Relaxed structures: In0.4375Ga0.5625As0.5P0.5/In0.4375Al0.5Ga0.0625As on In0.375Al0.625As(001)

Each layer is strained to the substrate's lattice, and an alloy is one quasirandom cell.

Bulk In0.4375Ga0.5625As0.5P0.5, strained in its (001) plane (8 As, 9 Ga, 7 In and 8 P atoms), relaxed in r2SCAN+rVV10:
32
Lattice="8.235 0 0 0 8.235 0 0 0 11.2851" pbc="T T T"
In 8.2 0.078 0.607
Ga 8.14 4.025 0.631
Ga 4.159 0.042 0.664
Ga 4.193 4.074 0.7
As 2.045 4.098 1.937
As 2.152 0.012 2.03
As 6.087 0.113 2.147
P 6.17 3.987 2.051
Ga 6.132 2.124 3.549
In 6.165 6.1 3.503
In 2.113 2.083 3.595
In 2.076 6.147 3.552
P 8.115 2.079 4.846
P 4.249 2.092 5.043
P 8.222 6.16 4.962
As 4.139 6.157 5.164
In 8.149 0.038 6.348
Ga 4.21 0.095 6.418
In 8.197 4.081 6.4
Ga 4.162 4.033 6.455
P 2.155 3.995 7.732
As 2.135 0.122 7.757
P 6.082 4.106 7.848
P 6.099 0.02 7.871
In 2.109 6.115 9.145
Ga 6.119 6.163 9.117
Ga 2.054 2.127 9.172
Ga 6.176 2.083 9.151
P 8.22 2.163 10.422
As 4.128 2.073 10.55
As 8.115 6.069 10.528
As 4.234 6.166 10.667

A superlattice of the two layers (14 Al, 36 As, 14 Ga, 20 In and 12 P atoms), relaxed in r2SCAN:
96
Lattice="8.235 0 0 0 8.235 0 0 0 34.5238" pbc="T T T"
In 8.201 -0.001 0.607
Ga 4.185 4.106 0.645
Ga 8.151 4.094 0.632
Ga 4.161 8.234 0.596
As 2.06 4.104 1.924
As 2.171 0.003 2
P 6.158 4.032 2.022
As 6.07 0.076 2.118
Ga 6.128 2.125 3.497
In 2.094 6.15 3.543
In 6.152 6.102 3.524
In 2.116 2.077 3.565
P 8.11 2.076 4.815
P 4.252 2.088 5.02
P 8.232 6.16 4.952
As 4.134 6.156 5.182
In 8.152 0.04 6.335
Ga 4.212 0.1 6.417
In 8.2 4.075 6.387
Ga 4.164 4.022 6.451
P 2.157 3.991 7.735
As 2.136 0.124 7.756
P 6.084 4.101 7.847
P 6.103 0.018 7.867
Ga 6.12 6.161 9.123
Ga 2.057 2.125 9.177
Ga 6.176 2.077 9.153
In 2.115 6.116 9.152
P 8.221 2.161 10.421
As 8.116 6.068 10.535
As 4.13 2.065 10.565
As 4.239 6.172 10.691
In 8.207 0.082 11.896
Ga 8.139 4.017 11.918
Ga 4.162 0.047 11.995
Ga 4.2 4.067 12.001
As 2.043 4.091 13.224
As 2.135 0.019 13.353
P 6.18 3.974 13.355
As 6.116 0.136 13.464
In 2.046 6.131 14.848
In 6.194 6.102 14.776
In 2.089 2.102 14.913
Ga 6.154 2.134 14.903
P 8.133 2.163 16.259
P 8.209 6.077 16.305
P 4.225 2.084 16.367
As 4.152 6.171 16.402
Al 8.196 4.115 17.63
In 8.187 0.009 17.667
Al 4.167 0.053 17.703
Al 4.154 4.079 17.698
As 2.042 4.176 18.969
As 6.192 4.111 19.092
As 2.148 8.177 19.105
As 6.087 0.018 19.242
Al 2.071 6.127 20.473
Al 6.162 6.131 20.521
In 2.06 2.109 20.577
Al 6.171 2.116 20.554
As 0.006 6.089 21.868
As 4.107 6.064 21.886
As 4.233 2.165 22.035
As 8.119 2.152 22.03
Al 4.139 4.159 23.434
Ga 8.195 4.167 23.432
In 4.151 8.19 23.439
In 8.198 8.191 23.45
As 2.062 4.13 24.762
As 6.153 4.241 24.875
As 2.059 0.005 24.972
As 6.172 8.132 25.085
In 2.077 2.129 26.461
In 6.155 2.123 26.461
In 2.078 6.121 26.465
Al 6.16 6.128 26.462
As 8.126 6.05 27.907
As 0.001 2.172 28.032
As 4.229 6.16 27.987
As 4.114 2.063 28.112
Al 4.144 4.151 29.415
Al 8.199 4.154 29.446
Al 4.145 8.19 29.427
In 8.204 8.189 29.42
As 2.071 4.252 30.746
As 6.152 4.124 30.855
As 2.155 8.101 30.867
As 6.075 8.223 30.959
In 2.095 2.1 32.241
Al 6.14 2.089 32.267
Al 2.091 6.127 32.331
Al 6.148 6.14 32.296
As 8.138 2.152 33.663
As 4.146 6.146 33.747
As 8.213 6.065 33.651
As 4.214 2.074 33.773
